Relaxed structures from a DFT study of anatase TiO2 with 1 Si for Ti in 8 formula units; (101) film at 0% biaxial strain

They can include metastable forms, forms that only their symmetry keeps from distorting, and reference structures, such as a clean host or a free molecule. Many lattices were held, and may come from another functional. Learned potentials proposed many of the starting structures, and made any amorphous part.

A crystal, started in the anatase structure (Ti7SiO16), relaxed in PBEsol while clamped as a (101) film:
{"group": "Cm", "cell": {"a": 7.457, "b": 7.457, "c": 9.486, "beta": 90.0}, "sites": [["O", "2a", 0.2349, 0, 0.5316], ["O", "2a", 0.2423, 0, 0.9529], ["O", "2a", 0.2463, 0.5, 0.953], ["O", "2a", 0.2539, 0.5, 0.5317], ["O", "2a", 0.4944, 0.5, 0.3111], ["O", "2a", 0.4944, 0.5, 0.6868], ["O", "2a", 0.4944, 0, 0.7016], ["O", "2a", 0.4944, 0, 0.2963], ["O", "4b", 0.2444, 0.25, 0.2092], ["O", "4b", 0.2445, 0.25, 0.7887], ["O", "4b", 0.4943, 0.2521, 0.045], ["O", "4b", 0.4944, 0.2595, 0.4662], ["Si", "2a", 0.4944, 0.5, 0.4989], ["Ti", "2a", 0.2427, 0, 0.7419], ["Ti", "2a", 0.2461, 0.5, 0.742], ["Ti", "2a", 0.4944, 0, 0.4989], ["Ti", "4b", 0.2443, 0.25, 0.9989], ["Ti", "4b", 0.4944, 0.2517, 0.2559]]}

A crystal, started in the anatase structure (Ti7SiO16), relaxed in r2SCAN+rVV10 while clamped as a (101) film:
{"group": "Cm", "cell": {"a": 7.462, "b": 7.462, "c": 9.452, "beta": 90.0}, "sites": [["O", "2a", 0.2343, 0, 0.5307], ["O", "2a", 0.2423, 0, 0.9534], ["O", "2a", 0.2463, 0.5, 0.9534], ["O", "2a", 0.2544, 0.5, 0.5307], ["O", "2a", 0.4944, 0.5, 0.3111], ["O", "2a", 0.4944, 0.5, 0.6868], ["O", "2a", 0.4944, 0, 0.702], ["O", "2a", 0.4944, 0, 0.2959], ["O", "4b", 0.2444, 0.25, 0.21], ["O", "4b", 0.2444, 0.25, 0.7879], ["O", "4b", 0.4944, 0.2521, 0.0445], ["O", "4b", 0.4944, 0.2601, 0.4672], ["Si", "2a", 0.4944, 0.5, 0.4989], ["Ti", "2a", 0.2424, 0, 0.7416], ["Ti", "2a", 0.2464, 0.5, 0.7416], ["Ti", "2a", 0.4944, 0, 0.4989], ["Ti", "4b", 0.2444, 0.25, 0.9989], ["Ti", "4b", 0.4944, 0.2521, 0.2563]]}

A crystal, started in the anatase structure (Ti7SiO16), relaxed in LDA while clamped as a (101) film:
{"group": "Cm", "cell": {"a": 7.401, "b": 7.401, "c": 9.406, "beta": 90.01}, "sites": [["O", "2a", 0.2349, 0, 0.5313], ["O", "2a", 0.2422, 0, 0.9532], ["O", "2a", 0.2463, 0.5, 0.9532], ["O", "2a", 0.2539, 0.5, 0.5313], ["O", "2a", 0.4944, 0.5, 0.3105], ["O", "2a", 0.4944, 0, 0.2959], ["O", "2a", 0.4944, 0.5, 0.6874], ["O", "2a", 0.4944, 0, 0.702], ["O", "4b", 0.2444, 0.25, 0.2093], ["O", "4b", 0.2445, 0.25, 0.7885], ["O", "4b", 0.4943, 0.252, 0.0447], ["O", "4b", 0.4944, 0.2595, 0.4666], ["Si", "2a", 0.4944, 0.5, 0.4989], ["Ti", "2a", 0.2428, 0, 0.7421], ["Ti", "2a", 0.2461, 0.5, 0.7421], ["Ti", "2a", 0.4944, 0, 0.4989], ["Ti", "4b", 0.2443, 0.25, 0.9989], ["Ti", "4b", 0.4944, 0.2517, 0.2558]]}
